Relaxed structures from a DFT study of the reaction NH2* → NH* + H* (ligand's decomposition on a metal; following NH3 → NH2* + H) on bare Mo(110)

They can include metastable forms and reference structures, such as a clean host or a free molecule. Learned potentials proposed many of the starting structures, and made any amorphous part.

A slab (H2Mo64N), relaxed in r2SCAN+rVV10 with the first 32 atoms held:
67
Lattice="10.8912 0 0 -3.6304 10.2683 0 0 0 22.5" pbc="T T F"
Mo 0.908 1.284 6
Mo 3.63 1.284 6
Mo 6.353 1.284 6
Mo 9.076 1.284 6
Mo 0 3.851 6
Mo 2.723 3.851 6
Mo 5.446 3.851 6
Mo 8.168 3.851 6
Mo -0.908 6.418 6
Mo 1.815 6.418 6
Mo 4.538 6.418 6
Mo 7.261 6.418 6
Mo -1.815 8.985 6
Mo 0.908 8.985 6
Mo 3.63 8.985 6
Mo 6.353 8.985 6
Mo 0 0 8.223
Mo 2.723 0 8.223
Mo 5.446 0 8.223
Mo 8.168 0 8.223
Mo -0.908 2.567 8.223
Mo 1.815 2.567 8.223
Mo 4.538 2.567 8.223
Mo 7.261 2.567 8.223
Mo -1.815 5.134 8.223
Mo 0.908 5.134 8.223
Mo 3.63 5.134 8.223
Mo 6.353 5.134 8.223
Mo -2.723 7.701 8.223
Mo 0 7.701 8.223
Mo 2.723 7.701 8.223
Mo 5.446 7.701 8.223
Mo 8.184 3.848 10.45
Mo 4.535 6.418 10.442
Mo 3.633 8.983 10.441
Mo 0.905 1.285 10.455
Mo 3.615 1.286 10.451
Mo 6.344 1.296 10.467
Mo 9.069 1.293 10.453
Mo 0.002 3.847 10.455
Mo 2.73 3.84 10.454
Mo 5.456 3.838 10.468
Mo -0.906 6.417 10.458
Mo 1.814 6.416 10.451
Mo 7.261 6.417 10.46
Mo -1.818 8.984 10.458
Mo 0.908 8.985 10.459
Mo 6.355 8.986 10.451
Mo 6.363 5.182 12.548
Mo 1.805 10.219 12.548
Mo 2.713 0.009 12.587
Mo 10.889 0.004 12.585
Mo 1.837 2.565 12.587
Mo 9.959 2.571 12.587
Mo -1.805 5.128 12.588
Mo 0.911 5.131 12.584
Mo 3.634 5.142 12.577
Mo -2.71 7.706 12.588
Mo -0.013 7.697 12.587
Mo 2.737 7.689 12.585
Mo 5.434 7.713 12.585
Mo 4.536 10.261 12.576
Mo 7.259 2.529 12.68
Mo 4.54 2.603 12.682
N 5.9 2.566 14.367
H 5.954 1.75 14.969
H 5.846 3.382 14.97

A slab (H2Mo64N), relaxed in r2SCAN+rVV10 with the first 32 atoms held:
67
Lattice="10.8912 0 0 -3.6304 10.2683 0 0 0 22.5" pbc="T T F"
Mo 0.908 1.284 6
Mo 3.63 1.284 6
Mo 6.353 1.284 6
Mo 9.076 1.284 6
Mo 0 3.851 6
Mo 2.723 3.851 6
Mo 5.446 3.851 6
Mo 8.168 3.851 6
Mo -0.908 6.418 6
Mo 1.815 6.418 6
Mo 4.538 6.418 6
Mo 7.261 6.418 6
Mo -1.815 8.985 6
Mo 0.908 8.985 6
Mo 3.63 8.985 6
Mo 6.353 8.985 6
Mo 0 0 8.223
Mo 2.723 0 8.223
Mo 5.446 0 8.223
Mo 8.168 0 8.223
Mo -0.908 2.567 8.223
Mo 1.815 2.567 8.223
Mo 4.538 2.567 8.223
Mo 7.261 2.567 8.223
Mo -1.815 5.134 8.223
Mo 0.908 5.134 8.223
Mo 3.63 5.134 8.223
Mo 6.353 5.134 8.223
Mo -2.723 7.701 8.223
Mo 0 7.701 8.223
Mo 2.723 7.701 8.223
Mo 5.446 7.701 8.223
Mo 3.638 1.271 10.45
Mo 8.17 3.847 10.442
Mo -0.002 3.854 10.441
Mo 4.53 6.431 10.45
Mo 0.908 1.284 10.459
Mo 6.342 1.285 10.452
Mo 9.076 1.281 10.452
Mo 2.738 3.846 10.466
Mo 5.431 3.856 10.466
Mo -0.907 6.42 10.452
Mo 1.826 6.416 10.452
Mo 7.261 6.417 10.459
Mo -1.815 8.984 10.457
Mo 0.91 8.984 10.455
Mo 3.628 8.985 10.455
Mo 6.353 8.986 10.457
Mo 1.773 2.541 12.547
Mo 6.396 5.161 12.547
Mo 5.433 0.021 12.586
Mo 8.165 0.003 12.584
Mo 7.266 2.575 12.577
Mo 9.968 2.574 12.584
Mo -1.8 5.127 12.584
Mo 0.903 5.126 12.577
Mo -2.723 7.716 12.589
Mo 0.004 7.698 12.584
Mo 2.735 7.68 12.586
Mo 5.435 7.71 12.589
Mo -0.897 10.26 12.589
Mo 7.261 10.253 12.589
Mo 4.573 2.58 12.681
Mo 3.595 5.121 12.681
N 4.086 3.851 14.365
H 3.298 3.632 14.968
H 4.876 4.07 14.967

A slab (H2Mo64N), relaxed in r2SCAN+rVV10 with the first 32 atoms held:
67
Lattice="10.8912 0 0 -3.6304 10.2683 0 0 0 22.5" pbc="T T F"
Mo 0.908 1.284 6
Mo 3.63 1.284 6
Mo 6.353 1.284 6
Mo 9.076 1.284 6
Mo 0 3.851 6
Mo 2.723 3.851 6
Mo 5.446 3.851 6
Mo 8.168 3.851 6
Mo -0.908 6.418 6
Mo 1.815 6.418 6
Mo 4.538 6.418 6
Mo 7.261 6.418 6
Mo -1.815 8.985 6
Mo 0.908 8.985 6
Mo 3.63 8.985 6
Mo 6.353 8.985 6
Mo 0 0 8.223
Mo 2.723 0 8.223
Mo 5.446 0 8.223
Mo 8.168 0 8.223
Mo -0.908 2.567 8.223
Mo 1.815 2.567 8.223
Mo 4.538 2.567 8.223
Mo 7.261 2.567 8.223
Mo -1.815 5.134 8.223
Mo 0.908 5.134 8.223
Mo 3.63 5.134 8.223
Mo 6.353 5.134 8.223
Mo -2.723 7.701 8.223
Mo 0 7.701 8.223
Mo 2.723 7.701 8.223
Mo 5.446 7.701 8.223
Mo 5.46 3.847 10.449
Mo 1.811 6.419 10.442
Mo 0.911 8.984 10.441
Mo 0.893 1.287 10.45
Mo 3.621 1.295 10.466
Mo 6.347 1.294 10.453
Mo 9.074 1.285 10.454
Mo 0.006 3.841 10.452
Mo 2.732 3.838 10.466
Mo 8.17 3.848 10.454
Mo -0.909 6.417 10.452
Mo 4.538 6.417 10.459
Mo 7.262 6.417 10.457
Mo -1.815 8.985 10.459
Mo 3.633 8.985 10.453
Mo 6.352 8.985 10.457
Mo 3.641 5.182 12.546
Mo -0.918 10.219 12.547
Mo 8.165 0.004 12.583
Mo 10.88 0.006 12.589
Mo -0.884 2.562 12.587
Mo 7.236 2.573 12.586
Mo -1.811 5.132 12.584
Mo 0.912 5.142 12.576
Mo 6.364 5.126 12.588
Mo 0.011 7.689 12.583
Mo 2.712 7.714 12.583
Mo 5.461 7.704 12.589
Mo 8.153 7.695 12.591
Mo 1.809 10.261 12.576
Mo 4.537 2.53 12.682
Mo 1.816 2.606 12.68
N 3.176 2.563 14.366
H 3.231 1.747 14.968
H 3.124 3.38 14.968

A slab (H2Mo64N), relaxed in r2SCAN+rVV10 with the first 32 atoms held:
67
Lattice="10.8912 0 0 -3.6304 10.2683 0 0 0 22.5" pbc="T T F"
Mo 0.908 1.284 6
Mo 3.63 1.284 6
Mo 6.353 1.284 6
Mo 9.076 1.284 6
Mo 0 3.851 6
Mo 2.723 3.851 6
Mo 5.446 3.851 6
Mo 8.168 3.851 6
Mo -0.908 6.418 6
Mo 1.815 6.418 6
Mo 4.538 6.418 6
Mo 7.261 6.418 6
Mo -1.815 8.985 6
Mo 0.908 8.985 6
Mo 3.63 8.985 6
Mo 6.353 8.985 6
Mo 0 0 8.223
Mo 2.723 0 8.223
Mo 5.446 0 8.223
Mo 8.168 0 8.223
Mo -0.908 2.567 8.223
Mo 1.815 2.567 8.223
Mo 4.538 2.567 8.223
Mo 7.261 2.567 8.223
Mo -1.815 5.134 8.223
Mo 0.908 5.134 8.223
Mo 3.63 5.134 8.223
Mo 6.353 5.134 8.223
Mo -2.723 7.701 8.223
Mo 0 7.701 8.223
Mo 2.723 7.701 8.223
Mo 5.446 7.701 8.223
Mo 3.63 1.281 10.441
Mo 5.471 3.878 10.414
Mo -1.837 8.956 10.417
Mo 0.919 1.267 10.463
Mo 6.343 1.293 10.465
Mo 9.077 1.282 10.458
Mo 0.016 3.841 10.464
Mo 2.739 3.843 10.469
Mo 8.179 3.851 10.454
Mo -0.907 6.41 10.451
Mo 1.812 6.419 10.46
Mo 4.541 6.426 10.455
Mo 7.261 6.418 10.452
Mo 0.892 8.99 10.464
Mo 3.613 8.997 10.465
Mo 6.342 8.984 10.458
Mo 5.396 0.026 12.647
Mo 8.139 0.011 12.584
Mo -0.88 2.558 12.578
Mo 4.632 2.64 12.618
Mo 7.274 2.568 12.588
Mo -1.809 5.127 12.59
Mo 0.914 5.122 12.597
Mo 3.654 5.124 12.602
Mo 6.353 5.131 12.584
Mo -0.005 7.688 12.586
Mo 2.682 7.732 12.58
Mo 5.436 7.695 12.586
Mo 8.166 7.7 12.578
Mo -0.966 10.186 12.622
Mo -3.63 10.267 12.583
Mo 1.881 2.519 12.662
H 2.193 4.227 13.722
N 3.644 1.283 13.811
H 3.65 1.281 14.83

A slab (H2Mo64N), relaxed in r2SCAN+rVV10 with the first 32 atoms held:
67
Lattice="10.8912 0 0 -3.6304 10.2683 0 0 0 22.5" pbc="T T F"
Mo 0.908 1.284 6
Mo 3.63 1.284 6
Mo 6.353 1.284 6
Mo 9.076 1.284 6
Mo 0 3.851 6
Mo 2.723 3.851 6
Mo 5.446 3.851 6
Mo 8.168 3.851 6
Mo -0.908 6.418 6
Mo 1.815 6.418 6
Mo 4.538 6.418 6
Mo 7.261 6.418 6
Mo -1.815 8.985 6
Mo 0.908 8.985 6
Mo 3.63 8.985 6
Mo 6.353 8.985 6
Mo 0 0 8.223
Mo 2.723 0 8.223
Mo 5.446 0 8.223
Mo 8.168 0 8.223
Mo -0.908 2.567 8.223
Mo 1.815 2.567 8.223
Mo 4.538 2.567 8.223
Mo 7.261 2.567 8.223
Mo -1.815 5.134 8.223
Mo 0.908 5.134 8.223
Mo 3.63 5.134 8.223
Mo 6.353 5.134 8.223
Mo -2.723 7.701 8.223
Mo 0 7.701 8.223
Mo 2.723 7.701 8.223
Mo 5.446 7.701 8.223
Mo 0.906 1.264 10.426
Mo 8.175 3.853 10.448
Mo -0.907 6.418 10.446
Mo 4.556 6.426 10.427
Mo 0.908 8.978 10.449
Mo 3.619 1.286 10.463
Mo 6.35 1.286 10.457
Mo 9.078 1.282 10.454
Mo 0.007 3.842 10.466
Mo 2.716 3.854 10.465
Mo 5.44 3.86 10.463
Mo 1.826 6.413 10.466
Mo 7.264 6.418 10.454
Mo -1.814 8.981 10.454
Mo 3.633 8.983 10.454
Mo 6.354 8.985 10.451
Mo 0.022 0.003 12.584
Mo 2.707 0.028 12.585
Mo 1.818 2.541 12.649
Mo 4.584 2.534 12.609
Mo 7.27 2.561 12.611
Mo 9.976 2.557 12.577
Mo -1.802 5.114 12.578
Mo 3.655 5.14 12.649
Mo 6.321 5.139 12.585
Mo 0.864 5.165 12.644
Mo -2.714 7.694 12.586
Mo 0.024 7.696 12.578
Mo 2.73 7.712 12.577
Mo 5.451 7.681 12.585
Mo 4.58 10.238 12.578
Mo 1.825 10.261 12.61
H 5.844 1.643 13.74
N 2.272 4.168 13.867
H 2.331 4.125 14.882

A slab (H2Mo64N), relaxed in r2SCAN+rVV10 with the first 32 atoms held:
67
Lattice="10.8912 0 0 -3.6304 10.2683 0 0 0 22.5" pbc="T T F"
Mo 0.908 1.284 6
Mo 3.63 1.284 6
Mo 6.353 1.284 6
Mo 9.076 1.284 6
Mo 0 3.851 6
Mo 2.723 3.851 6
Mo 5.446 3.851 6
Mo 8.168 3.851 6
Mo -0.908 6.418 6
Mo 1.815 6.418 6
Mo 4.538 6.418 6
Mo 7.261 6.418 6
Mo -1.815 8.985 6
Mo 0.908 8.985 6
Mo 3.63 8.985 6
Mo 6.353 8.985 6
Mo 0 0 8.223
Mo 2.723 0 8.223
Mo 5.446 0 8.223
Mo 8.168 0 8.223
Mo -0.908 2.567 8.223
Mo 1.815 2.567 8.223
Mo 4.538 2.567 8.223
Mo 7.261 2.567 8.223
Mo -1.815 5.134 8.223
Mo 0.908 5.134 8.223
Mo 3.63 5.134 8.223
Mo 6.353 5.134 8.223
Mo -2.723 7.701 8.223
Mo 0 7.701 8.223
Mo 2.723 7.701 8.223
Mo 5.446 7.701 8.223
Mo 9.079 1.285 10.448
Mo -0.002 3.853 10.443
Mo 5.466 3.855 10.435
Mo 1.81 6.416 10.448
Mo 7.267 6.418 10.45
Mo -1.816 8.961 10.427
Mo 3.629 8.985 10.448
Mo 0.915 1.273 10.463
Mo 3.624 1.28 10.468
Mo 6.355 1.287 10.461
Mo 2.732 3.85 10.469
Mo 8.175 3.852 10.451
Mo -0.907 6.414 10.453
Mo 4.536 6.418 10.458
Mo 0.899 8.984 10.462
Mo 6.355 8.982 10.455
Mo 7.267 2.54 12.584
Mo -0.895 2.555 12.587
Mo 1.763 2.604 12.635
Mo 0.922 5.127 12.585
Mo 6.363 5.093 12.6
Mo 9.072 5.123 12.587
Mo 3.617 5.156 12.592
Mo -2.706 7.698 12.575
Mo -0.009 7.729 12.588
Mo 2.724 7.696 12.593
Mo 5.446 7.699 12.577
Mo 1.902 10.216 12.597
Mo -3.627 10.261 12.572
Mo 4.545 10.263 12.595
Mo 4.57 2.553 12.665
Mo -0.889 10.267 12.653
H 4.9 4.269 13.727
N 3.136 1.618 13.881
H 3.174 1.616 14.898

A slab (H2Mo64N), relaxed in r2SCAN+rVV10 with the first 32 atoms held:
67
Lattice="10.8912 0 0 -3.6304 10.2683 0 0 0 22.5" pbc="T T F"
Mo 0.908 1.284 6
Mo 3.63 1.284 6
Mo 6.353 1.284 6
Mo 9.076 1.284 6
Mo 0 3.851 6
Mo 2.723 3.851 6
Mo 5.446 3.851 6
Mo 8.168 3.851 6
Mo -0.908 6.418 6
Mo 1.815 6.418 6
Mo 4.538 6.418 6
Mo 7.261 6.418 6
Mo -1.815 8.985 6
Mo 0.908 8.985 6
Mo 3.63 8.985 6
Mo 6.353 8.985 6
Mo 0 0 8.223
Mo 2.723 0 8.223
Mo 5.446 0 8.223
Mo 8.168 0 8.223
Mo -0.908 2.567 8.223
Mo 1.815 2.567 8.223
Mo 4.538 2.567 8.223
Mo 7.261 2.567 8.223
Mo -1.815 5.134 8.223
Mo 0.908 5.134 8.223
Mo 3.63 5.134 8.223
Mo 6.353 5.134 8.223
Mo -2.723 7.701 8.223
Mo 0 7.701 8.223
Mo 2.723 7.701 8.223
Mo 5.446 7.701 8.223
Mo 3.633 1.284 10.441
Mo 5.465 3.881 10.416
Mo -1.833 8.953 10.414
Mo 0.92 1.271 10.469
Mo 6.342 1.297 10.464
Mo 9.073 1.286 10.46
Mo 0.014 3.838 10.464
Mo 2.742 3.845 10.463
Mo 8.175 3.853 10.45
Mo -0.905 6.408 10.453
Mo 1.816 6.418 10.458
Mo 4.534 6.428 10.458
Mo 7.261 6.417 10.451
Mo 0.894 8.991 10.465
Mo 3.614 8.998 10.465
Mo 6.346 8.98 10.454
Mo 5.402 0.038 12.648
Mo 8.126 0.028 12.58
Mo -0.894 2.566 12.597
Mo 7.271 2.577 12.586
Mo 4.596 2.651 12.622
Mo -1.806 5.131 12.59
Mo 0.925 5.111 12.577
Mo 3.631 5.135 12.583
Mo 6.353 5.137 12.577
Mo -2.721 7.702 12.584
Mo 0.003 7.688 12.588
Mo 2.702 7.728 12.584
Mo 5.447 7.713 12.585
Mo -3.614 10.249 12.602
Mo -0.946 10.155 12.618
Mo 1.882 2.521 12.662
H 0.376 1.659 13.721
N 3.642 1.266 13.809
H 3.644 1.261 14.828
